Relaxed structures from a DFT study of interstitial F at the Σ7 (321)[-111] symmetric tilt grain boundary in CsCl-type NiAl

They can include metastable forms and reference structures, such as a clean host or a free molecule. Learned potentials proposed many of the starting structures, and made any amorphous part.

A bicrystal and its third vector (Al102FNi102), relaxed in r2SCAN:
205
Lattice="8.267 -6.1864 -0.0105 6.6136 6.1864 -0.0078 -0.0326 0.0015 26.6087" pbc="T T T"
Ni 4.897 -1.06 0.637
Ni 9.86 -1.084 0.607
Al 2.43 -1.034 0.648
Al 7.384 -1.026 0.634
Al 12.348 -1.047 0.607
Ni 6.56 5.092 0.635
Al 7.421 -4.974 1.041
Al 4.098 1.236 1.095
Al 9.067 1.234 1.095
Ni 1.616 1.268 1.234
Ni 6.577 1.279 1.194
Ni 11.554 1.277 1.154
Ni 6.446 -2.802 2.052
Al 8.967 -2.764 2.126
Ni 11.406 -2.79 2.064
Al 5.667 3.421 2.149
Ni 8.106 3.384 2.095
Al 4.012 -2.757 2.152
Ni 13.201 -0.48 2.746
Al 0.785 -0.524 2.814
Ni 3.281 -0.489 2.807
Al 5.745 -0.52 2.812
Ni 8.242 -0.489 2.785
Al 10.705 -0.506 2.775
Ni 8.16 -4.529 3.517
Ni 4.851 1.655 3.538
Ni 9.82 1.662 3.54
Al 12.307 1.66 3.539
Al 7.348 1.648 3.569
Al 2.388 1.659 3.564
Al 7.356 -2.308 4.314
Ni 9.847 -2.3 4.33
Al 12.315 -2.297 4.298
Al 9.017 3.879 4.341
Ni 4.899 -2.318 4.375
Ni 6.547 3.866 4.377
Ni 1.594 -0.096 5.086
Al 4.072 -0.105 5.12
Ni 6.556 -0.115 5.092
Al 9.03 -0.091 5.107
Ni 11.509 -0.081 5.051
Al 13.983 -0.097 5.058
Ni 6.541 -4.074 5.849
Al 9.021 -4.077 5.827
Ni 3.239 2.111 5.857
Al 5.711 2.081 5.863
Ni 8.197 2.107 5.885
Al 10.674 2.107 5.884
Ni 8.214 -1.888 6.608
Al 10.687 -1.853 6.593
Ni 4.908 4.297 6.584
Al 7.39 4.323 6.648
Ni 3.246 -1.874 6.655
Al 5.724 -1.877 6.663
Ni 8.16 -5.825 7.34
Al 2.386 0.343 7.36
Ni 4.855 0.316 7.428
Al 7.347 0.322 7.365
Ni 9.815 0.337 7.419
Al 12.309 0.351 7.353
Al 7.362 -3.632 8.156
Ni 9.858 -3.576 8.152
Al 4.069 2.541 8.153
Ni 6.544 2.54 8.171
Al 9.029 2.548 8.178
Ni 4.897 -3.609 8.253
Ni 11.552 -1.455 8.842
Al 5.735 4.762 8.853
Al 4.094 -1.412 9.014
Ni 6.614 -1.446 8.951
Al 9.053 -1.411 8.974
Ni 8.264 4.755 8.968
Al 8.985 -5.375 9.545
Ni 13.083 0.746 9.637
Ni 3.145 0.794 9.619
Ni 8.1 0.751 9.626
Al 5.671 0.715 9.674
Al 10.645 0.705 9.667
Ni 8.225 -3.153 10.45
Al 5.757 -3.076 10.549
Al 10.693 -3.079 10.493
Ni 4.951 3.044 10.451
Al 7.439 3.028 10.471
Ni 9.902 2.991 10.461
Ni 6.602 5.27 10.979
Al 12.331 -1.025 11.257
Al 2.508 -1.049 11.45
Al 7.488 -1.033 11.465
Ni 1.557 1.201 11.743
Al 7.393 -4.995 11.805
Al 4.051 1.19 11.764
Ni 6.579 1.244 11.779
Al 9.061 1.156 11.776
Ni 11.546 1.22 11.8
Ni 10.045 -0.964 12.007
Ni 5.108 -0.937 11.964
Al 4.149 -2.955 12.818
Al 9.076 -2.95 12.821
Ni 11.606 -2.95 12.832
Al 5.697 3.168 12.787
Ni 6.642 -2.973 12.886
Ni 8.413 3.108 12.865
F 6.48 4.792 13.113
Al 2.481 1.045 13.922
Al 7.467 1.035 13.94
Ni 4.976 1.072 13.93
Ni 8.289 -4.927 14.018
Ni 9.972 1.047 13.952
Al 12.44 0.997 13.978
Ni 3.29 -1.29 14.448
Al 5.779 -1.234 14.424
Al 10.734 -1.243 14.428
Ni 8.256 -1.28 14.515
Al 7.496 5.011 14.647
Ni 13.102 -1.324 14.832
Ni 6.707 -3.372 15.447
Ni 3.397 2.775 15.444
Ni 8.36 2.809 15.388
Al 9.166 -3.362 15.503
Al 5.841 2.724 15.505
Al 10.804 2.754 15.458
Al 4.134 0.506 16.119
Ni 6.598 0.478 16.101
Al 9.086 0.526 16.127
Ni 1.662 0.586 16.141
Ni 11.545 0.5 16.157
Al 14.053 0.538 16.17
Ni 5.015 -1.666 16.867
Al 2.528 -1.641 16.897
Al 7.478 -1.643 16.917
Ni 9.962 -1.626 16.903
Ni 6.649 4.519 16.901
Al 12.408 -1.669 17.009
Al 5.807 -3.872 17.687
Ni 8.272 -3.852 17.748
Al 2.506 2.325 17.708
Ni 4.969 2.29 17.741
Al 7.468 2.3 17.664
Ni 9.928 2.322 17.693
Al 0.843 0.11 18.442
Ni 3.325 0.104 18.41
Al 5.803 0.087 18.436
Ni 8.28 0.108 18.418
Al 10.757 0.115 18.47
Ni 13.237 0.128 18.457
Al 4.154 -2.097 19.218
Ni 6.634 -2.113 19.233
Al 9.115 -2.082 19.24
Al 5.808 4.092 19.233
Ni 8.283 4.082 19.181
Ni 11.583 -2.108 19.262
Al 7.44 -4.313 20.028
Ni 9.905 -4.294 19.98
Al 4.133 1.858 20.001
Ni 6.606 1.88 19.959
Al 9.099 1.876 19.985
Ni 11.575 1.89 19.979
Al 2.525 -0.343 20.71
Al 7.488 -0.331 20.711
Al 12.451 -0.327 20.718
Ni 6.68 5.866 20.746
Ni 5.021 -0.337 20.762
Ni 9.984 -0.318 20.765
Al 5.806 -2.545 21.522
Al 10.761 -2.54 21.528
Al 7.466 3.646 21.498
Ni 8.29 -2.567 21.553
Ni 4.976 3.599 21.552
Ni 9.944 3.601 21.551
Al 9.063 -4.775 22.327
Ni 6.558 -4.748 22.343
Ni 3.246 1.442 22.264
Al 5.766 1.413 22.322
Ni 8.207 1.448 22.263
Al 10.726 1.415 22.336
Ni 1.772 -0.753 22.982
Ni 11.698 -0.756 22.966
Al 4.195 -0.711 23.003
Ni 6.733 -0.746 22.969
Al 9.156 -0.707 23.016
Al 5.858 5.444 22.969
Ni 4.928 -3.009 23.79
Al 7.403 -3.041 23.818
Ni 9.881 -3.035 23.782
Ni 6.593 3.171 23.774
Al 4.117 3.075 23.852
Al 9.071 3.072 23.853
Ni 8.117 -5.178 24.842
Al 2.422 1.025 24.751
Al 7.348 1.032 24.779
Al 12.283 1.036 24.816
Ni 3.292 -1.239 25.104
Al 5.779 -1.186 25.102
Ni 8.258 -1.24 25.112
Al 10.741 -1.204 25.08
Ni 13.233 -1.214 25.071
Al 7.434 5.005 25.101
Ni 4.791 0.964 25.261
Ni 9.738 0.954 25.27
Al 9.051 -3.292 26.096
Ni 6.558 -3.214 26.139
Al 5.753 2.959 26.124
Al 10.723 2.959 26.13
Ni 3.212 2.964 26.159
Ni 8.187 2.982 26.168
